Relaxed structures: Fm-3m TaC(100) on Cmc21 Rb2S3(110)

10 cells of TaC(100) on 2 of Rb2S3(110), with [011] along [1-10]; the film is strained by +1.4% and −3.0% in the plane and +0.4% along its normal. The learned potential PET-MAD placed the film on the substrate, for up to three pairs of terminations. DFT then relaxed up to 6 Å on each side of the interface, with the rest of the substrate held and the rest of the film rigid, and the same atoms of each slab alone.

The interface (60 C, 24 Rb, 36 S and 60 Ta atoms), relaxed in r2SCAN+rVV10:
180
Lattice="6.3876 0 0 0 15.2767 0 0 0 44.8" pbc="T T F"
S 3.948 0.984 7.022
S 3.948 8.623 7.022
Rb 0.746 0.175 7.056
Rb 0.746 7.813 7.056
S 2.843 2.272 8.217
S 2.843 9.911 8.217
Rb 3.65 5.792 8.843
Rb 3.65 13.431 8.843
S 0.47 5.084 9.081
S 0.47 12.722 9.081
S 2.243 1.219 9.918
S 2.243 8.857 9.918
Rb 5.454 2.099 10.056
Rb 5.454 9.738 10.056
S 6.28 6.233 10.73
S 6.28 13.871 10.73
S 4.927 5.061 11.815
S 4.927 12.7 11.815
Rb 1.731 3.839 12.087
Rb 1.731 11.477 12.087
Rb 2.934 0.02 12.953
Rb 2.934 7.658 12.953
S 6.152 1.253 13.211
S 6.152 8.891 13.211
S 4.808 2.417 14.302
S 4.808 10.056 14.302
Rb 5.66 5.951 14.915
Rb 5.66 13.589 14.915
S 2.492 5.072 15.175
S 2.492 12.71 15.175
S 4.2 1.253 15.922
S 4.2 8.891 15.922
Rb 1.033 2.132 16.182
Rb 1.033 9.77 16.182
S 1.885 6.236 16.795
S 1.885 13.875 16.795
S 0.541 5.072 17.886
S 0.541 12.71 17.886
Rb 3.758 3.839 18.144
Rb 3.758 11.477 18.144
Rb 4.852 7.619 18.88
Rb 4.925 0.065 18.984
S 1.792 8.907 19.276
S 1.815 1.303 19.402
S 0.327 10.028 20.261
S 0.372 2.406 20.437
Rb 1.172 5.999 20.944
Rb 1.145 13.599 21.027
S 4.273 5.03 21.131
S 4.277 12.804 21.116
S 5.928 8.758 21.727
S 6.045 1.151 21.954
Rb 2.737 9.331 22.454
Rb 2.868 1.862 22.625
S 3.992 6.299 22.751
S 3.795 13.712 22.923
Rb 6.011 3.946 23.542
Rb 5.856 11.373 23.523
S 2.62 12.258 23.917
S 2.539 5.387 24
C 4.391 1.57 26.445
C 1.181 10.727 26.441
C 1.191 1.567 26.451
C 1.172 4.606 26.496
C 4.415 4.607 26.523
C 1.187 7.678 26.48
C 4.396 7.679 26.458
C 4.407 10.726 26.477
C 1.178 13.803 26.513
C 4.402 13.797 26.489
Ta 2.792 6.132 26.572
Ta 2.797 12.274 26.559
Ta 2.787 0.048 26.68
Ta 5.983 0.044 26.688
Ta 2.795 3.085 26.688
Ta 5.985 3.08 26.742
Ta 5.982 6.154 26.698
Ta 2.793 9.197 26.673
Ta 5.986 9.199 26.698
Ta 5.988 12.272 26.729
C 2.79 0.043 28.75
C 2.791 6.146 28.747
C 2.792 9.203 28.741
C 2.791 12.261 28.75
C 5.984 0.03 28.756
Ta 1.218 1.565 28.832
Ta 4.362 1.564 28.832
C 2.791 3.091 28.759
C 5.984 3.1 28.787
Ta 1.235 4.638 28.814
Ta 4.347 4.638 28.819
C 5.985 6.152 28.759
Ta 1.244 7.658 28.814
Ta 4.34 7.655 28.812
C 5.985 9.205 28.754
Ta 1.245 10.754 28.806
Ta 4.338 10.751 28.811
C 5.984 12.26 28.774
Ta 1.242 13.772 28.815
Ta 4.339 13.771 28.81
Ta 2.788 0.04 30.97
Ta 5.983 0.044 30.972
C 1.191 1.565 31.034
C 4.388 1.565 31.034
Ta 2.79 3.091 30.968
Ta 5.984 3.088 30.979
C 1.19 4.621 31.029
C 4.389 4.621 31.031
Ta 5.983 6.148 30.969
Ta 2.791 6.158 30.968
C 1.187 7.679 31.026
C 4.392 7.681 31.025
Ta 2.788 9.206 30.965
Ta 5.985 9.203 30.97
C 1.187 10.73 31.022
C 4.394 10.729 31.025
Ta 2.792 12.253 30.969
Ta 5.983 12.261 30.969
C 1.189 13.788 31.029
C 4.39 13.789 31.028
C 2.79 0.035 33.237
C 5.984 0.035 33.237
Ta 1.193 1.563 33.237
Ta 4.387 1.563 33.237
C 2.79 3.091 33.237
C 5.984 3.091 33.237
Ta 1.193 4.619 33.237
Ta 4.387 4.619 33.237
C 2.79 6.146 33.237
C 5.984 6.146 33.237
Ta 1.193 7.674 33.237
Ta 4.387 7.674 33.237
C 2.79 9.202 33.237
C 5.984 9.202 33.237
Ta 1.193 10.729 33.237
Ta 4.387 10.729 33.237
C 2.79 12.257 33.237
C 5.984 12.257 33.237
Ta 1.193 13.785 33.237
Ta 4.387 13.785 33.237
Ta 2.79 0.036 35.412
Ta 5.984 0.036 35.412
Ta 2.79 3.092 35.412
Ta 5.984 3.092 35.412
Ta 2.79 6.147 35.412
Ta 5.984 6.147 35.412
Ta 2.79 9.203 35.412
Ta 5.984 9.203 35.412
Ta 2.79 12.258 35.412
Ta 5.984 12.258 35.412
C 1.193 1.565 35.49
C 4.387 1.565 35.49
C 1.193 4.62 35.49
C 4.387 4.62 35.49
C 1.193 7.675 35.49
C 4.387 7.675 35.49
C 1.193 10.731 35.49
C 4.387 10.731 35.49
C 1.193 13.786 35.49
C 4.387 13.786 35.49
Ta 1.196 1.569 37.554
Ta 4.39 1.569 37.554
Ta 1.196 4.624 37.554
Ta 4.39 4.624 37.554
Ta 1.196 7.679 37.554
Ta 4.39 7.679 37.554
Ta 1.196 10.735 37.554
Ta 4.39 10.735 37.554
Ta 1.196 13.79 37.554
Ta 4.39 13.79 37.554
C 2.793 0.04 37.783
C 5.987 0.04 37.783
C 2.793 3.096 37.783
C 5.987 3.096 37.783
C 2.793 6.151 37.783
C 5.987 6.151 37.783
C 2.793 9.206 37.783
C 5.987 9.206 37.783
C 2.793 12.262 37.783
C 5.987 12.262 37.783

The strained slab of Fm-3m TaC(100) alone (60 C and 60 Ta atoms), relaxed in r2SCAN+rVV10:
120
Lattice="6.3876 0 0 0 15.2767 0 0 0 25.6" pbc="T T F"
C 1.17 1.552 7.15
C 4.364 1.552 7.15
C 1.17 4.607 7.15
C 4.364 4.607 7.15
C 1.17 7.662 7.15
C 4.364 7.662 7.15
C 1.17 10.718 7.15
C 4.364 10.718 7.15
C 1.17 13.773 7.15
C 4.364 13.773 7.15
Ta 2.767 0.024 7.36
Ta 5.961 0.024 7.36
Ta 2.767 3.079 7.36
Ta 5.961 3.079 7.36
Ta 2.767 6.135 7.36
Ta 5.961 6.135 7.36
Ta 2.767 9.19 7.36
Ta 5.961 9.19 7.36
Ta 2.767 12.245 7.36
Ta 5.961 12.245 7.36
C 2.767 0.024 9.429
C 5.961 0.024 9.429
C 2.767 3.079 9.429
C 5.961 3.079 9.429
C 2.767 6.135 9.429
C 5.961 6.135 9.429
C 2.767 9.19 9.429
C 5.961 9.19 9.429
C 2.767 12.245 9.429
C 5.961 12.245 9.429
Ta 1.17 1.552 9.5
Ta 4.364 1.552 9.5
Ta 1.17 4.607 9.5
Ta 4.364 4.607 9.5
Ta 1.17 7.663 9.5
Ta 4.364 7.663 9.5
Ta 1.17 10.718 9.5
Ta 4.364 10.718 9.5
Ta 1.17 13.773 9.5
Ta 4.364 13.773 9.5
Ta 2.767 0.026 11.645
Ta 5.961 0.026 11.645
Ta 2.767 3.082 11.645
Ta 5.961 3.082 11.645
Ta 2.767 6.137 11.645
Ta 5.961 6.137 11.645
Ta 2.767 9.192 11.645
Ta 5.961 9.192 11.645
Ta 2.767 12.248 11.645
Ta 5.961 12.248 11.645
C 1.17 1.554 11.708
C 4.364 1.554 11.708
C 1.17 4.609 11.708
C 4.364 4.609 11.708
C 1.17 7.665 11.708
C 4.364 7.665 11.708
C 1.17 10.72 11.708
C 4.364 10.72 11.708
C 1.17 13.775 11.708
C 4.364 13.775 11.708
C 2.767 0.024 13.913
C 5.961 0.024 13.913
Ta 1.17 1.552 13.913
Ta 4.364 1.552 13.913
C 2.767 3.079 13.913
C 5.961 3.079 13.913
Ta 1.17 4.607 13.913
Ta 4.364 4.607 13.913
C 2.767 6.135 13.913
C 5.961 6.135 13.913
Ta 1.17 7.663 13.913
Ta 4.364 7.663 13.913
C 2.767 9.19 13.913
C 5.961 9.19 13.913
Ta 1.17 10.718 13.913
Ta 4.364 10.718 13.913
C 2.767 12.246 13.913
C 5.961 12.246 13.913
Ta 1.17 13.773 13.913
Ta 4.364 13.773 13.913
Ta 2.768 0.025 16.088
Ta 5.961 0.025 16.088
Ta 2.768 3.08 16.088
Ta 5.961 3.08 16.088
Ta 2.768 6.136 16.088
Ta 5.961 6.136 16.088
Ta 2.768 9.191 16.088
Ta 5.961 9.191 16.088
Ta 2.768 12.246 16.088
Ta 5.961 12.246 16.088
C 1.171 1.553 16.166
C 4.365 1.553 16.166
C 1.171 4.609 16.166
C 4.365 4.609 16.166
C 1.171 7.664 16.166
C 4.365 7.664 16.166
C 1.171 10.719 16.166
C 4.365 10.719 16.166
C 1.171 13.775 16.166
C 4.365 13.775 16.166
Ta 1.174 1.557 18.23
Ta 4.368 1.557 18.23
Ta 1.174 4.613 18.23
Ta 4.368 4.613 18.23
Ta 1.174 7.668 18.23
Ta 4.368 7.668 18.23
Ta 1.174 10.723 18.23
Ta 4.368 10.723 18.23
Ta 1.174 13.779 18.23
Ta 4.368 13.779 18.23
C 2.77 0.029 18.459
C 5.964 0.029 18.459
C 2.77 3.084 18.459
C 5.964 3.084 18.459
C 2.77 6.14 18.459
C 5.964 6.14 18.459
C 2.77 9.195 18.459
C 5.964 9.195 18.459
C 2.77 12.25 18.459
C 5.964 12.25 18.459
